Relaxed structures from a DFT study of the fcc Ir(111) / 6.9 S atoms per nm² / fcc Ir(111) junction

They can include metastable forms and reference structures, such as a clean host or a free molecule. Learned potentials proposed many of the starting structures, and made any amorphous part.

The stack (92 Ir and 4 S atoms), relaxed in r2SCAN under constraints:
96
Lattice="8.1564 0 0 -4.0782 7.0637 0 0 0 36" pbc="T T F"
Ir 0 1.57 6.5
Ir 2.719 1.57 6.5
Ir 5.438 1.57 6.5
Ir -1.359 3.924 6.5
Ir 1.359 3.924 6.5
Ir 4.078 3.924 6.5
Ir -2.719 6.279 6.5
Ir 0 6.279 6.5
Ir 2.719 6.279 6.5
Ir 1.359 0.785 8.72
Ir 4.078 0.785 8.72
Ir 6.797 0.785 8.72
Ir 0 3.139 8.72
Ir 2.719 3.139 8.72
Ir 5.438 3.139 8.72
Ir -1.359 5.494 8.72
Ir 1.359 5.494 8.72
Ir 4.078 5.494 8.72
Ir -0.001 0.002 10.91
Ir 5.436 0.002 10.893
Ir 1.356 2.35 10.923
Ir 4.08 2.353 10.935
Ir 6.795 2.354 10.934
Ir -0.006 4.707 10.894
Ir 2.716 4.711 10.937
Ir 5.437 4.706 10.923
Ir -1.36 7.06 10.926
Ir 2.71 1.561 13.137
Ir 1.354 3.91 13.127
Ir 4.071 3.926 13.12
Ir -2.726 6.292 13.125
Ir 0 6.28 13.119
Ir 2.723 6.291 13.146
Ir -0.002 1.553 13.158
Ir 5.439 1.573 13.152
Ir -1.367 3.907 13.165
Ir 0.022 3.122 15.313
Ir 1.397 5.504 15.298
Ir 4.065 5.514 15.326
Ir 4.072 0.75 15.362
Ir 2.701 3.139 15.394
Ir -1.366 5.507 15.352
Ir 1.339 0.79 15.5
Ir 6.837 0.774 15.493
Ir 5.498 3.127 15.481
S 4.022 2.28 17.05
S -2.733 4.813 17.057
Ir 1.28 4.059 17.409
Ir 0.084 6.132 17.41
S 1.452 0.796 17.769
S 6.714 0.849 17.762
Ir 4.084 2.375 19.319
Ir 5.426 4.669 19.326
Ir 4.059 7.006 19.339
Ir 1.369 2.37 19.426
Ir 5.429 0.012 19.467
Ir -1.371 2.376 19.493
Ir -0.028 4.682 19.522
Ir 2.722 4.681 19.506
Ir -1.326 7.052 19.457
Ir 0.002 1.577 21.699
Ir 2.73 1.574 21.682
Ir 5.429 1.582 21.694
Ir -1.372 3.927 21.673
Ir 1.374 3.922 21.692
Ir 4.093 3.918 21.661
Ir -2.722 6.279 21.667
Ir -0.002 6.28 21.7
Ir 2.737 6.277 21.653
Ir 1.359 0.783 23.884
Ir 4.081 0.784 23.893
Ir 6.799 0.784 23.896
Ir 0 3.143 23.882
Ir 2.724 3.14 23.896
Ir 5.436 3.142 23.909
Ir -1.361 5.497 23.926
Ir 1.363 5.498 23.925
Ir 4.079 5.496 23.885
Ir 2.718 0 26.099
Ir 5.437 0 26.099
Ir 8.155 0 26.099
Ir 1.358 2.354 26.099
Ir 4.077 2.354 26.099
Ir 6.796 2.354 26.099
Ir -0.001 4.709 26.099
Ir 2.718 4.709 26.099
Ir 5.437 4.709 26.099
Ir -0.001 1.57 28.319
Ir 2.718 1.57 28.319
Ir 5.437 1.57 28.319
Ir -1.36 3.924 28.319
Ir 1.358 3.924 28.319
Ir 4.077 3.924 28.319
Ir -2.72 6.279 28.319
Ir -0.001 6.279 28.319
Ir 2.718 6.279 28.319

The stack (91 Ir and 4 S atoms), relaxed in r2SCAN under constraints:
95
Lattice="8.1564 0 0 -4.0782 7.0637 0 0 0 36" pbc="T T F"
Ir 0 1.57 6.5
Ir 2.719 1.57 6.5
Ir 5.438 1.57 6.5
Ir -1.359 3.924 6.5
Ir 1.359 3.924 6.5
Ir 4.078 3.924 6.5
Ir -2.719 6.279 6.5
Ir 0 6.279 6.5
Ir 2.719 6.279 6.5
Ir 1.359 0.785 8.72
Ir 4.078 0.785 8.72
Ir 6.797 0.785 8.72
Ir 0 3.139 8.72
Ir 2.719 3.139 8.72
Ir 5.438 3.139 8.72
Ir -1.359 5.494 8.72
Ir 1.359 5.494 8.72
Ir 4.078 5.494 8.72
Ir 5.433 -0.001 10.938
Ir -1.352 2.351 10.912
Ir 1.358 2.356 10.925
Ir 4.075 2.356 10.888
Ir -0.005 4.71 10.933
Ir 2.72 4.709 10.929
Ir 5.435 4.71 10.94
Ir -1.369 7.063 10.888
Ir 4.078 7.057 10.934
Ir 0.002 1.575 13.135
Ir 2.717 1.563 13.127
Ir 5.456 1.582 13.128
Ir 1.344 3.92 13.132
Ir 4.077 3.923 13.143
Ir -0.002 6.273 13.129
Ir 2.708 6.272 13.131
Ir -1.36 3.909 13.162
Ir -2.724 6.249 13.169
Ir 6.782 0.793 15.325
Ir 4.083 0.851 15.281
Ir 2.685 3.097 15.308
Ir -1.353 5.481 15.345
Ir 1.407 0.801 15.365
Ir 1.298 5.527 15.411
Ir -0.031 3.144 15.495
Ir 5.444 3.117 15.455
Ir 4.108 5.478 15.483
S 0.011 0.103 17.033
S 2.595 4.59 17.017
Ir -0.345 6.703 17.367
S 0.047 3.106 17.734
S 5.203 3.099 17.712
Ir 6.665 2.252 19.268
Ir -0.134 4.703 19.348
Ir 2.59 4.651 19.259
Ir 3.954 6.978 19.294
Ir 3.924 2.237 19.386
Ir 5.3 4.637 19.435
Ir 1.245 6.949 19.403
Ir 1.268 2.27 19.459
Ir -1.548 6.974 19.451
Ir 1.199 0.736 21.637
Ir 3.935 0.722 21.62
Ir 6.663 0.74 21.572
Ir -0.148 3.075 21.644
Ir 2.591 3.081 21.597
Ir 5.304 3.067 21.645
Ir -1.502 5.426 21.609
Ir 1.231 5.43 21.598
Ir 3.934 5.432 21.597
Ir 2.582 1.502 23.819
Ir 5.302 1.495 23.818
Ir -1.499 3.862 23.826
Ir 1.228 3.862 23.819
Ir 3.941 3.863 23.831
Ir -2.861 6.211 23.835
Ir -0.131 6.209 23.839
Ir 2.581 6.215 23.826
Ir -0.143 1.509 23.853
Ir 1.224 2.29 26.031
Ir 3.943 2.29 26.031
Ir 6.662 2.29 26.031
Ir -0.135 4.644 26.031
Ir 2.584 4.644 26.031
Ir 5.302 4.644 26.031
Ir -1.495 6.999 26.031
Ir 1.224 6.999 26.031
Ir 3.943 6.999 26.031
Ir 1.224 0.72 28.251
Ir 3.943 0.72 28.251
Ir 6.662 0.72 28.251
Ir -0.135 3.074 28.251
Ir 2.584 3.074 28.251
Ir 5.302 3.074 28.251
Ir -1.495 5.429 28.251
Ir 1.224 5.429 28.251
Ir 3.943 5.429 28.251

The stack (93 Ir and 4 S atoms), relaxed in r2SCAN under constraints:
97
Lattice="8.1564 0 0 -4.0782 7.0637 0 0 0 36" pbc="T T F"
Ir 0 1.57 6.5
Ir 2.719 1.57 6.5
Ir 5.438 1.57 6.5
Ir -1.359 3.924 6.5
Ir 1.359 3.924 6.5
Ir 4.078 3.924 6.5
Ir -2.719 6.279 6.5
Ir 0 6.279 6.5
Ir 2.719 6.279 6.5
Ir 1.359 0.785 8.72
Ir 4.078 0.785 8.72
Ir 6.797 0.785 8.72
Ir 0 3.139 8.72
Ir 2.719 3.139 8.72
Ir 5.438 3.139 8.72
Ir -1.359 5.494 8.72
Ir 1.359 5.494 8.72
Ir 4.078 5.494 8.72
Ir 5.439 0.004 10.927
Ir 8.151 0.003 10.927
Ir 1.352 2.353 10.927
Ir 4.083 2.354 10.927
Ir 6.796 2.354 10.902
Ir -0.004 4.703 10.927
Ir 2.717 4.708 10.926
Ir 5.438 4.703 10.927
Ir -1.361 7.063 10.891
Ir 2.717 1.576 13.125
Ir 1.35 3.919 13.135
Ir 4.081 3.919 13.136
Ir -2.729 6.273 13.122
Ir 0.005 6.274 13.125
Ir 2.716 6.284 13.136
Ir -0.019 1.577 13.156
Ir 5.453 1.578 13.157
Ir -1.363 3.904 13.156
Ir 1.333 0.796 15.288
Ir 4.102 0.798 15.288
Ir -1.363 5.465 15.288
Ir 2.716 3.122 15.378
Ir 1.343 5.5 15.378
Ir 4.089 5.5 15.38
Ir 6.795 0.811 15.517
Ir -0.028 3.123 15.518
Ir 5.46 3.124 15.516
S 2.716 4.707 17.048
Ir 2.718 1.453 17.404
Ir -2.62 6.335 17.405
Ir -0.101 6.335 17.404
S 6.794 0.584 17.772
S 0.169 3.237 17.771
S 5.262 3.236 17.772
Ir 6.794 2.353 19.296
Ir 2.716 4.707 19.372
Ir 1.395 2.371 19.525
Ir 4.037 2.369 19.526
Ir 0.032 4.731 19.525
Ir 5.4 4.731 19.526
Ir 1.351 7.02 19.526
Ir 4.079 7.019 19.525
Ir -1.363 7.061 19.549
Ir 4.069 5.488 21.75
Ir 1.345 0.788 21.756
Ir 4.086 0.789 21.757
Ir 6.794 0.804 21.781
Ir -0.022 3.126 21.781
Ir 2.715 3.144 21.75
Ir 5.453 3.126 21.781
Ir -1.363 5.479 21.756
Ir 1.362 5.488 21.75
Ir -0.002 1.568 23.992
Ir 2.717 1.569 23.967
Ir 5.434 1.567 23.991
Ir -1.361 3.923 23.992
Ir 1.356 3.922 23.967
Ir 4.077 3.922 23.968
Ir -2.723 6.276 23.966
Ir -0.001 6.276 23.967
Ir 2.717 6.278 23.968
Ir 1.358 2.353 26.175
Ir 4.077 2.353 26.175
Ir 6.796 2.353 26.175
Ir -0.001 4.708 26.175
Ir 2.718 4.708 26.175
Ir 5.437 4.708 26.175
Ir -1.36 7.062 26.175
Ir 1.358 7.062 26.175
Ir 4.077 7.062 26.175
Ir 1.358 0.784 28.395
Ir 4.077 0.784 28.395
Ir 6.796 0.784 28.395
Ir -0.001 3.138 28.395
Ir 2.718 3.138 28.395
Ir 5.437 3.138 28.395
Ir -1.36 5.493 28.395
Ir 1.358 5.493 28.395
Ir 4.077 5.493 28.395

The stack (90 Ir and 4 S atoms), relaxed in r2SCAN under constraints:
94
Lattice="8.1564 0 0 -4.0782 7.0637 0 0 0 36" pbc="T T F"
Ir 0 1.57 6.5
Ir 2.719 1.57 6.5
Ir 5.438 1.57 6.5
Ir -1.359 3.924 6.5
Ir 1.359 3.924 6.5
Ir 4.078 3.924 6.5
Ir -2.719 6.279 6.5
Ir 0 6.279 6.5
Ir 2.719 6.279 6.5
Ir 1.359 0.785 8.72
Ir 4.078 0.785 8.72
Ir 6.797 0.785 8.72
Ir 0 3.139 8.72
Ir 2.719 3.139 8.72
Ir 5.438 3.139 8.72
Ir -1.359 5.494 8.72
Ir 1.359 5.494 8.72
Ir 4.078 5.494 8.72
Ir 5.437 0 10.89
Ir 8.152 0.003 10.932
Ir 1.354 2.355 10.931
Ir 4.081 2.351 10.932
Ir 6.792 2.356 10.924
Ir -2.715 4.705 10.931
Ir -0.003 4.707 10.89
Ir 2.714 4.711 10.938
Ir -1.355 7.06 10.933
Ir 0.006 1.565 13.14
Ir 2.705 1.562 13.131
Ir 5.437 1.578 13.141
Ir -1.368 3.915 13.141
Ir 4.078 3.922 13.12
Ir -2.723 6.289 13.131
Ir 0.003 6.274 13.141
Ir 1.36 3.934 13.152
Ir 2.709 6.27 13.152
Ir 4.071 0.746 15.32
Ir 6.818 0.771 15.295
Ir 0.021 3.123 15.295
Ir 2.69 3.137 15.341
Ir -1.333 5.513 15.319
Ir 4.062 5.515 15.341
Ir 1.314 0.806 15.484
Ir 5.495 3.104 15.524
Ir 1.359 5.492 15.456
S 3.975 2.237 17.023
S -2.673 4.851 17.025
S 1.213 0.862 17.716
S 1.284 5.529 17.699
Ir 3.996 2.404 19.252
Ir 5.347 4.745 19.254
Ir 2.604 0.059 19.403
Ir 5.345 0.061 19.37
Ir 8.029 0.067 19.379
Ir 1.232 2.42 19.381
Ir 6.685 2.412 19.43
Ir -0.107 4.746 19.368
Ir 2.625 4.756 19.388
Ir 1.256 0.838 21.632
Ir 3.973 0.838 21.557
Ir 6.685 0.832 21.575
Ir -0.105 3.204 21.574
Ir 2.625 3.188 21.551
Ir 5.33 3.195 21.575
Ir -1.462 5.548 21.557
Ir 1.261 5.543 21.63
Ir 3.982 5.543 21.552
Ir -0.104 1.624 23.806
Ir 2.617 1.621 23.8
Ir 5.332 1.627 23.805
Ir -1.468 3.977 23.804
Ir 1.255 3.974 23.792
Ir 3.982 3.974 23.789
Ir -2.82 6.333 23.8
Ir -0.102 6.332 23.794
Ir 2.619 6.336 23.79
Ir 2.617 0.054 25.999
Ir 5.336 0.054 25.999
Ir 8.055 0.054 25.999
Ir 1.258 2.409 25.999
Ir 3.977 2.409 25.999
Ir 6.696 2.409 25.999
Ir -0.101 4.764 25.999
Ir 2.617 4.764 25.999
Ir 5.336 4.764 25.999
Ir 1.258 0.839 28.219
Ir 3.977 0.839 28.219
Ir 6.696 0.839 28.219
Ir -0.101 3.194 28.219
Ir 2.617 3.194 28.219
Ir 5.336 3.194 28.219
Ir -1.461 5.548 28.219
Ir 1.258 5.548 28.219
Ir 3.977 5.548 28.219

One of the parted halves (45 Ir and 1 S atoms), relaxed in r2SCAN with the first 18 atoms held:
46
Lattice="8.1564 0 0 -4.0782 7.0637 0 0 0 36" pbc="T T F"
Ir 0 1.57 6.5
Ir 2.719 1.57 6.5
Ir 5.438 1.57 6.5
Ir -1.359 3.924 6.5
Ir 1.359 3.924 6.5
Ir 4.078 3.924 6.5
Ir -2.719 6.279 6.5
Ir 0 6.279 6.5
Ir 2.719 6.279 6.5
Ir 1.359 0.785 8.72
Ir 4.078 0.785 8.72
Ir 6.797 0.785 8.72
Ir 0 3.139 8.72
Ir 2.719 3.139 8.72
Ir 5.438 3.139 8.72
Ir -1.359 5.494 8.72
Ir 1.359 5.494 8.72
Ir 4.078 5.494 8.72
Ir -0.001 0.004 10.919
Ir 2.713 0.001 10.931
Ir 5.442 0.002 10.931
Ir -1.356 2.351 10.919
Ir 1.354 2.35 10.921
Ir 4.077 2.355 10.928
Ir -0.001 4.703 10.931
Ir 2.719 4.707 10.928
Ir 5.435 4.707 10.928
Ir -0.002 1.568 13.137
Ir 2.726 1.562 13.148
Ir 5.429 1.562 13.148
Ir -1.361 3.934 13.149
Ir 1.357 3.933 13.148
Ir 4.076 3.922 13.132
Ir -2.71 6.271 13.149
Ir -0.002 6.277 13.116
Ir 2.708 6.274 13.148
Ir 1.326 0.798 15.302
Ir 6.819 0.797 15.302
Ir -0.004 3.102 15.303
Ir 2.715 3.137 15.31
Ir 5.43 3.137 15.311
Ir 4.073 5.487 15.311
Ir 4.074 0.828 15.398
Ir -1.407 5.466 15.398
Ir 1.395 5.468 15.398
S -0.007 6.274 17.018

One of the parted halves (49 Ir and 3 S atoms), relaxed in r2SCAN with the first 18 atoms held:
52
Lattice="8.1564 0 0 -4.0782 7.0637 0 0 0 36" pbc="T T F"
Ir 1.357 0.784 26.512
Ir 4.076 0.784 26.512
Ir 6.795 0.784 26.512
Ir -0.002 3.138 26.512
Ir 2.716 3.138 26.512
Ir 5.435 3.138 26.512
Ir -1.362 5.493 26.512
Ir 1.357 5.493 26.512
Ir 4.076 5.493 26.512
Ir -0.002 1.569 28.732
Ir 2.716 1.569 28.732
Ir 5.435 1.569 28.732
Ir -1.362 3.923 28.732
Ir 1.357 3.923 28.732
Ir 4.076 3.923 28.732
Ir -2.721 6.278 28.732
Ir -0.002 6.278 28.732
Ir 2.716 6.278 28.732
S -0.16 1.451 16.056
S 2.898 3.284 16.557
S -1.562 4.803 17.495
Ir 1.322 2.238 17.695
Ir -1.291 2.537 17.743
Ir 8.069 0.017 17.833
Ir 4.412 4.255 17.768
Ir 1.437 0.746 19.828
Ir 2.756 3.165 19.791
Ir -1.324 5.466 19.756
Ir 4.08 0.756 19.927
Ir 6.722 0.768 19.878
Ir 5.41 3.096 19.915
Ir 0.064 3.151 19.873
Ir 1.345 5.503 19.932
Ir 4.037 5.536 19.949
Ir -0.004 1.558 22.082
Ir 2.703 1.567 22.071
Ir 5.428 1.564 22.091
Ir -1.364 3.916 22.067
Ir 1.364 3.905 22.073
Ir 4.067 3.919 22.134
Ir -2.715 6.264 22.078
Ir -0.025 6.261 22.075
Ir 2.702 6.284 22.111
Ir 5.431 0.003 24.33
Ir 1.364 2.356 24.293
Ir 4.07 2.354 24.336
Ir 6.79 2.356 24.288
Ir 0.003 4.712 24.293
Ir 2.716 4.711 24.33
Ir 5.433 4.703 24.323
Ir -1.356 7.062 24.295
Ir 4.076 7.061 24.294

One of the parted halves (45 Ir and 2 S atoms), relaxed in r2SCAN with the first 18 atoms held:
47
Lattice="8.1564 0 0 -4.0782 7.0637 0 0 0 36" pbc="T T F"
Ir 0 1.57 6.5
Ir 2.719 1.57 6.5
Ir 5.438 1.57 6.5
Ir -1.359 3.924 6.5
Ir 1.359 3.924 6.5
Ir 4.078 3.924 6.5
Ir -2.719 6.279 6.5
Ir 0 6.279 6.5
Ir 2.719 6.279 6.5
Ir 1.359 0.785 8.72
Ir 4.078 0.785 8.72
Ir 6.797 0.785 8.72
Ir 0 3.139 8.72
Ir 2.719 3.139 8.72
Ir 5.438 3.139 8.72
Ir -1.359 5.494 8.72
Ir 1.359 5.494 8.72
Ir 4.078 5.494 8.72
Ir 0 -0.001 10.921
Ir 2.717 0.002 10.931
Ir 5.441 0.001 10.932
Ir -1.36 2.355 10.921
Ir 1.36 2.354 10.922
Ir 4.079 2.362 10.918
Ir 0 4.706 10.932
Ir 2.727 4.705 10.917
Ir 5.431 4.705 10.919
Ir 0.001 1.569 13.105
Ir 4.081 3.925 13.121
Ir 0.001 6.279 13.107
Ir 2.719 1.563 13.155
Ir 5.444 1.557 13.155
Ir -1.346 3.929 13.155
Ir 1.355 3.927 13.154
Ir -2.707 6.286 13.154
Ir 2.712 6.289 13.155
Ir 2.753 3.158 15.298
Ir 5.406 3.157 15.298
Ir 4.08 5.456 15.297
Ir 1.361 0.786 15.37
Ir 4.08 0.829 15.381
Ir 6.798 0.783 15.371
Ir 0.003 3.138 15.369
Ir -1.397 5.471 15.377
Ir 1.4 5.472 15.379
S 0 1.569 17.042
S -0.001 6.276 17.01

One of the parted halves (49 Ir and 2 S atoms), relaxed in r2SCAN with the first 18 atoms held:
51
Lattice="8.1564 0 0 -4.0782 7.0637 0 0 0 36" pbc="T T F"
Ir 1.357 0.784 26.512
Ir 4.076 0.784 26.512
Ir 6.795 0.784 26.512
Ir -0.002 3.138 26.512
Ir 2.716 3.138 26.512
Ir 5.435 3.138 26.512
Ir -1.362 5.493 26.512
Ir 1.357 5.493 26.512
Ir 4.076 5.493 26.512
Ir -0.002 1.569 28.732
Ir 2.716 1.569 28.732
Ir 5.435 1.569 28.732
Ir -1.362 3.923 28.732
Ir 1.357 3.923 28.732
Ir 4.076 3.923 28.732
Ir -2.721 6.278 28.732
Ir -0.002 6.278 28.732
Ir 2.716 6.278 28.732
S -0.111 1.503 16.061
S 3.09 3.352 16.783
Ir 1.346 2.344 17.696
Ir 4.767 4.322 17.694
Ir 0.035 0.01 17.816
Ir -1.331 2.377 17.816
Ir 6.723 0.74 19.842
Ir 1.44 0.78 19.829
Ir 0.038 3.209 19.829
Ir 4.078 0.748 19.931
Ir 2.714 3.135 19.909
Ir 5.414 3.131 19.877
Ir -1.354 5.495 19.891
Ir 1.328 5.51 19.931
Ir 4.06 5.475 19.878
Ir -0.003 1.567 22.071
Ir 2.705 1.566 22.081
Ir 5.445 1.567 22.081
Ir -1.37 3.915 22.073
Ir 1.351 3.913 22.081
Ir 4.068 3.917 22.126
Ir -2.731 6.272 22.073
Ir -0.007 6.274 22.107
Ir 2.721 6.285 22.081
Ir 2.716 0.001 24.294
Ir 6.787 2.349 24.29
Ir 1.363 2.356 24.292
Ir 4.077 2.357 24.334
Ir 0 4.705 24.294
Ir 2.721 4.706 24.334
Ir 5.433 4.706 24.327
Ir 1.346 7.055 24.321
Ir 4.069 7.057 24.29

One of the parted halves (49 Ir and 3 S atoms), relaxed in r2SCAN with the first 18 atoms held:
52
Lattice="8.1564 0 0 -4.0782 7.0637 0 0 0 36" pbc="T T F"
Ir 0 1.57 6.5
Ir 2.719 1.57 6.5
Ir 5.438 1.57 6.5
Ir -1.359 3.924 6.5
Ir 1.359 3.924 6.5
Ir 4.078 3.924 6.5
Ir -2.719 6.279 6.5
Ir 0 6.279 6.5
Ir 2.719 6.279 6.5
Ir 1.359 0.785 8.72
Ir 4.078 0.785 8.72
Ir 6.797 0.785 8.72
Ir 0 3.139 8.72
Ir 2.719 3.139 8.72
Ir 5.438 3.139 8.72
Ir -1.359 5.494 8.72
Ir 1.359 5.494 8.72
Ir 4.078 5.494 8.72
Ir 5.438 0.006 10.939
Ir 8.151 0 10.932
Ir 1.355 2.357 10.932
Ir 4.064 2.353 10.904
Ir 6.797 2.353 10.918
Ir -2.724 4.719 10.904
Ir -0.006 4.704 10.939
Ir 2.721 4.707 10.905
Ir -1.355 7.061 10.913
Ir -0.009 1.572 13.135
Ir 5.427 1.56 13.145
Ir -1.358 3.935 13.145
Ir 4.073 3.925 13.103
Ir 0.003 6.273 13.106
Ir 2.71 1.564 13.162
Ir 1.37 3.935 13.17
Ir -2.72 6.285 13.162
Ir 2.71 6.262 13.172
Ir 6.752 0.824 15.333
Ir 2.794 3.085 15.332
Ir 5.455 3.13 15.318
Ir -0.056 3.156 15.334
Ir 4.157 5.452 15.33
Ir 1.332 0.8 15.401
Ir 4.073 0.758 15.351
Ir -1.343 5.506 15.354
Ir 1.429 5.455 15.581
S -0.08 6.322 17.08
Ir 1.336 2.789 17.437
Ir 3.675 6.858 17.436
Ir -1.327 2.335 17.512
Ir 3.44 4.288 17.555
S 5.111 3.318 18.507
S 0.35 1.358 18.855

One of the parted halves (45 Ir and 1 S atoms), relaxed in r2SCAN with the first 18 atoms held:
46
Lattice="8.1564 0 0 -4.0782 7.0637 0 0 0 36" pbc="T T F"
Ir 1.357 0.784 26.512
Ir 4.076 0.784 26.512
Ir 6.795 0.784 26.512
Ir -0.002 3.138 26.512
Ir 2.716 3.138 26.512
Ir 5.435 3.138 26.512
Ir -1.362 5.493 26.512
Ir 1.357 5.493 26.512
Ir 4.076 5.493 26.512
Ir -0.002 1.569 28.732
Ir 2.716 1.569 28.732
Ir 5.435 1.569 28.732
Ir -1.362 3.923 28.732
Ir 1.357 3.923 28.732
Ir 4.076 3.923 28.732
Ir -2.721 6.278 28.732
Ir -0.002 6.278 28.732
Ir 2.716 6.278 28.732
S 6.789 2.351 18.206
Ir 6.79 0.743 19.841
Ir 0.024 3.154 19.843
Ir 5.397 3.156 19.841
Ir 1.385 0.76 19.921
Ir 4.034 0.761 19.919
Ir 2.712 3.141 19.927
Ir -1.369 5.53 19.92
Ir 1.357 5.488 19.927
Ir 4.063 5.486 19.927
Ir -0.014 1.571 22.088
Ir 2.713 1.574 22.086
Ir 5.439 1.572 22.088
Ir -1.366 3.913 22.088
Ir 1.354 3.922 22.092
Ir 4.073 3.921 22.092
Ir -2.729 6.274 22.089
Ir 0.001 6.273 22.086
Ir 2.713 6.278 22.092
Ir 1.359 2.354 24.298
Ir 4.071 2.354 24.3
Ir 6.792 2.353 24.3
Ir -0.001 4.709 24.298
Ir 5.43 4.709 24.299
Ir -1.364 7.062 24.309
Ir 1.355 7.059 24.299
Ir 4.074 7.058 24.299
Ir 2.714 4.707 24.352

One of the parted halves (45 Ir and 1 S atoms), relaxed in r2SCAN with the first 18 atoms held:
46
Lattice="8.1564 0 0 -4.0782 7.0637 0 0 0 36" pbc="T T F"
Ir 0 1.57 6.5
Ir 2.719 1.57 6.5
Ir 5.438 1.57 6.5
Ir -1.359 3.924 6.5
Ir 1.359 3.924 6.5
Ir 4.078 3.924 6.5
Ir -2.719 6.279 6.5
Ir 0 6.279 6.5
Ir 2.719 6.279 6.5
Ir 1.359 0.785 8.72
Ir 4.078 0.785 8.72
Ir 6.797 0.785 8.72
Ir 0 3.139 8.72
Ir 2.719 3.139 8.72
Ir 5.438 3.139 8.72
Ir -1.359 5.494 8.72
Ir 1.359 5.494 8.72
Ir 4.078 5.494 8.72
Ir 2.723 0.003 10.931
Ir 5.436 0.004 10.919
Ir 8.15 0.002 10.931
Ir 1.358 2.356 10.928
Ir 4.082 2.352 10.919
Ir 6.79 2.351 10.92
Ir 0 4.708 10.928
Ir 2.716 4.708 10.928
Ir 5.436 4.703 10.931
Ir 0.007 1.564 13.148
Ir 2.71 1.562 13.148
Ir 5.436 1.569 13.136
Ir -1.361 3.933 13.148
Ir 1.357 3.923 13.132
Ir 4.077 3.936 13.149
Ir -2.721 6.278 13.116
Ir -0.011 6.275 13.148
Ir 2.728 6.272 13.149
Ir 4.1 0.798 15.302
Ir 6.764 0.799 15.302
Ir -0.003 3.138 15.309
Ir 2.712 3.137 15.31
Ir 5.435 3.104 15.302
Ir 1.355 5.489 15.31
Ir 1.355 0.829 15.397
Ir -1.323 5.469 15.398
Ir 4.033 5.468 15.396
S -2.725 6.275 17.017

One of the parted halves (49 Ir and 3 S atoms), relaxed in r2SCAN with the first 18 atoms held:
52
Lattice="8.1564 0 0 -4.0782 7.0637 0 0 0 36" pbc="T T F"
Ir 1.357 0.784 26.512
Ir 4.076 0.784 26.512
Ir 6.795 0.784 26.512
Ir -0.002 3.138 26.512
Ir 2.716 3.138 26.512
Ir 5.435 3.138 26.512
Ir -1.362 5.493 26.512
Ir 1.357 5.493 26.512
Ir 4.076 5.493 26.512
Ir -0.002 1.569 28.732
Ir 2.716 1.569 28.732
Ir 5.435 1.569 28.732
Ir -1.362 3.923 28.732
Ir 1.357 3.923 28.732
Ir 4.076 3.923 28.732
Ir -2.721 6.278 28.732
Ir -0.002 6.278 28.732
Ir 2.716 6.278 28.732
S -0.054 1.538 16.072
S 4.467 1.626 17.565
S 2.278 5.41 17.562
Ir 6.675 2.251 17.75
Ir 3.922 7.009 17.749
Ir 1.234 2.282 17.805
Ir 3.892 3.819 17.777
Ir 1.419 0.723 19.839
Ir 4.104 0.808 19.779
Ir -0.024 3.223 19.837
Ir 1.392 5.505 19.779
Ir 6.785 0.778 19.913
Ir 2.661 3.106 19.935
Ir 5.451 3.193 19.922
Ir -1.324 5.515 19.919
Ir 4.131 5.479 19.922
Ir 0.004 1.573 22.086
Ir 2.723 1.551 22.081
Ir 5.437 1.57 22.077
Ir -1.352 3.929 22.078
Ir 1.345 3.937 22.081
Ir 4.063 3.916 22.145
Ir -2.711 6.282 22.078
Ir 0.02 6.291 22.054
Ir 2.719 6.279 22.076
Ir 1.355 2.352 24.292
Ir 4.069 2.351 24.327
Ir 6.787 2.357 24.29
Ir -0.006 4.702 24.314
Ir 2.711 4.704 24.327
Ir 5.431 4.705 24.34
Ir -1.368 7.062 24.314
Ir 1.348 7.057 24.297
Ir 4.076 7.055 24.29

One of the parted halves (45 Ir and 2 S atoms), relaxed in r2SCAN with the first 18 atoms held:
47
Lattice="8.1564 0 0 -4.0782 7.0637 0 0 0 36" pbc="T T F"
Ir 0 1.57 6.5
Ir 2.719 1.57 6.5
Ir 5.438 1.57 6.5
Ir -1.359 3.924 6.5
Ir 1.359 3.924 6.5
Ir 4.078 3.924 6.5
Ir -2.719 6.279 6.5
Ir 0 6.279 6.5
Ir 2.719 6.279 6.5
Ir 1.359 0.785 8.72
Ir 4.078 0.785 8.72
Ir 6.797 0.785 8.72
Ir 0 3.139 8.72
Ir 2.719 3.139 8.72
Ir 5.438 3.139 8.72
Ir -1.359 5.494 8.72
Ir 1.359 5.494 8.72
Ir 4.078 5.494 8.72
Ir 1.353 2.354 10.932
Ir 4.078 2.355 10.932
Ir 6.793 2.352 10.921
Ir -0.004 4.707 10.923
Ir 2.717 4.715 10.917
Ir 5.434 4.709 10.921
Ir -1.363 7.06 10.932
Ir 1.362 7.058 10.918
Ir 4.066 7.058 10.919
Ir 2.714 1.567 13.107
Ir -1.365 3.92 13.105
Ir 2.715 6.276 13.121
Ir 0.005 1.573 13.155
Ir 5.424 1.577 13.155
Ir 1.353 3.915 13.154
Ir 4.078 3.909 13.156
Ir -2.712 6.282 13.154
Ir -0.013 6.278 13.155
Ir 6.789 0.742 15.298
Ir 1.386 5.507 15.298
Ir 4.039 5.509 15.297
Ir 1.312 0.757 15.379
Ir 4.109 0.758 15.38
Ir -0.007 3.138 15.368
Ir 5.429 3.133 15.373
Ir 2.713 3.177 15.379
Ir -1.366 5.488 15.37
S 2.708 1.562 17.011
S -1.366 3.918 17.043
